Relaxed point defects in SnI2 (P-3m1)

Each is one defect in a periodic cell, named by the atoms that it adds and removes. Nearby atoms may have rearranged, and its site needn't be the most stable one. Unless it was free, the lattice is the bulk crystal's, which may come from another functional.

One interstitial H atom (HI36Sn18, charge +1), relaxed in r2SCAN+rVV10:
55
Lattice="13.4223 0 0 6.7111 11.624 0 0 0 14.0634" pbc="T T T"
I 4.541 2.631 1.841
I 8.91 2.626 1.839
I 6.704 6.481 1.806
I 11.15 6.497 1.833
I 15.705 6.505 1.833
I 8.95 10.295 1.837
I 17.892 10.302 1.836
I 13.424 10.337 1.857
I 13.468 2.581 2.062
H 14.534 1.996 3.504
I 2.207 1.377 4.972
I 6.758 1.302 5.163
I 11.127 1.285 5.162
I 4.467 5.213 5.181
I 8.937 5.198 5.16
I 13.441 5.238 5.18
I 6.692 9.043 5.165
I 11.213 9.041 5.168
I 15.66 9.061 5.186
Sn 8.954 0.04 7.009
Sn 13.365 -0.001 7.047
Sn 6.723 3.904 7.029
Sn 11.169 3.908 7.036
Sn 4.495 7.77 7.017
Sn 8.946 7.762 7.025
Sn 13.406 7.763 7.01
Sn 11.251 11.613 7.038
Sn 15.661 3.978 7.089
I 4.486 2.588 8.873
I 8.964 2.621 8.882
I 13.411 2.602 8.88
I 6.731 6.473 8.912
I 11.188 6.468 8.884
I 15.659 6.465 8.906
I 8.961 10.382 8.859
I 13.295 10.427 8.869
I 17.953 10.396 8.89
I 2.234 1.308 12.211
I 6.707 1.281 12.194
I 11.181 1.312 12.22
I 4.414 5.137 12.17
I 9.08 5.109 12.189
I 13.421 5.156 12.216
I 6.727 9.128 12.169
I 11.201 9.075 12.183
I 15.624 9.08 12.161
Sn 4.495 0.003 14.043
Sn 2.307 3.92 14.027
Sn 6.709 3.871 14.046
Sn 11.119 3.924 14.026
Sn 13.426 7.774 14.045
Sn 17.883 7.778 14.032
Sn 6.713 11.57 14.021
Sn 8.93 0.002 14.057
Sn 8.969 7.784 14.053

One interstitial H atom (HI36Sn18, charge -1), loosely relaxed in r2SCAN+rVV10:
55
Lattice="13.4223 0 0 6.7111 11.624 0 0 0 14.0634" pbc="T T T"
Sn 8.942 0.007 0.019
Sn 4.475 7.746 0.021
Sn 13.427 7.756 0.02
Sn 0.373 0.216 0.145
Sn 4.082 0.232 0.146
Sn 2.238 3.432 0.142
H 2.239 1.288 0.629
I 8.943 2.587 1.85
I 15.668 6.406 1.811
I 13.383 10.367 1.809
I 17.948 10.364 1.798
I 6.709 6.458 1.852
I 11.205 6.475 1.855
I 4.707 2.714 1.996
I 13.191 2.696 2.009
I 8.939 10.074 2.007
I 2.241 1.287 5.145
I 8.95 5.168 5.129
I 6.734 1.258 5.192
I 11.157 1.262 5.196
I 4.459 5.197 5.189
I 13.432 5.189 5.183
I 6.68 9.025 5.193
I 11.208 9.031 5.186
I 15.66 9.04 5.162
Sn 6.727 3.883 7.009
Sn 11.171 3.884 7.014
Sn 15.661 3.88 7.025
Sn 8.949 7.73 7.016
Sn 13.434 7.755 7.038
Sn 17.884 7.758 7.049
Sn 6.707 11.618 7.023
Sn 11.193 11.618 7.027
Sn 15.662 11.607 7.055
I 4.523 2.611 8.837
I 13.384 2.604 8.84
I 8.951 10.287 8.839
I 8.949 2.583 8.889
I 15.659 6.444 8.901
I 6.71 6.459 8.887
I 11.196 6.465 8.885
I 13.408 10.339 8.906
I 17.921 10.344 8.915
I 2.248 1.302 11.806
I 8.955 5.168 12.087
I 15.663 9.044 12.194
I 6.607 1.277 12.272
I 11.278 1.29 12.273
I 4.4 5.085 12.274
I 13.481 5.08 12.277
I 6.752 9.122 12.267
I 11.14 9.129 12.273
Sn 6.732 3.891 13.98
Sn 11.166 3.891 14
Sn 8.951 7.727 13.997

One interstitial H atom (HI36Sn18, atomic moments summing to 0.5 μB), relaxed in r2SCAN+rVV10:
55
Lattice="13.4223 0 0 6.7111 11.624 0 0 0 14.0634" pbc="T T T"
Sn 4.468 0.023 -0.001
I 4.475 2.622 1.838
I 8.969 2.633 1.819
I 6.705 6.483 1.825
I 11.176 6.452 1.815
I 15.679 6.498 1.841
I 17.892 10.328 1.847
I 8.928 10.351 1.837
I 13.366 2.645 1.949
I 13.408 10.356 1.858
H 14.542 1.988 3.506
I 2.302 1.291 5.075
I 6.698 1.292 5.193
I 11.195 1.3 5.168
I 4.479 5.19 5.167
I 8.962 5.18 5.156
I 13.454 5.195 5.186
I 6.707 9.043 5.163
I 11.19 9.08 5.193
I 15.66 9.063 5.179
Sn 8.927 0.014 7.045
Sn 6.727 3.885 7.036
Sn 11.195 3.894 7.017
Sn 4.495 7.761 7.015
Sn 8.961 7.763 7.035
Sn 20.129 11.62 7.038
Sn 4.426 0.045 7.061
Sn 2.261 3.914 7.051
Sn 13.42 7.802 7.05
I 4.507 2.628 8.923
I 8.96 2.615 8.891
I 13.435 2.594 8.878
I 15.677 6.432 8.874
I 6.711 6.485 8.891
I 11.187 6.48 8.894
I 8.93 10.327 8.919
I 13.506 10.318 8.924
I 17.957 10.376 8.871
I 8.862 5.231 12.137
I 2.22 1.32 12.201
I 6.706 1.3 12.186
I 11.156 1.271 12.157
I 4.416 5.161 12.191
I 13.448 5.214 12.152
I 6.702 9.131 12.194
I 11.192 9.066 12.175
I 15.648 9.069 12.177
Sn 8.935 0.029 14.046
Sn 13.401 0.003 14.04
Sn 6.739 3.906 14.02
Sn 11.239 3.866 14.009
Sn 15.672 3.922 14.03
Sn 8.954 7.741 14.021
Sn 13.411 7.776 14.037
Sn 17.88 7.782 14.039
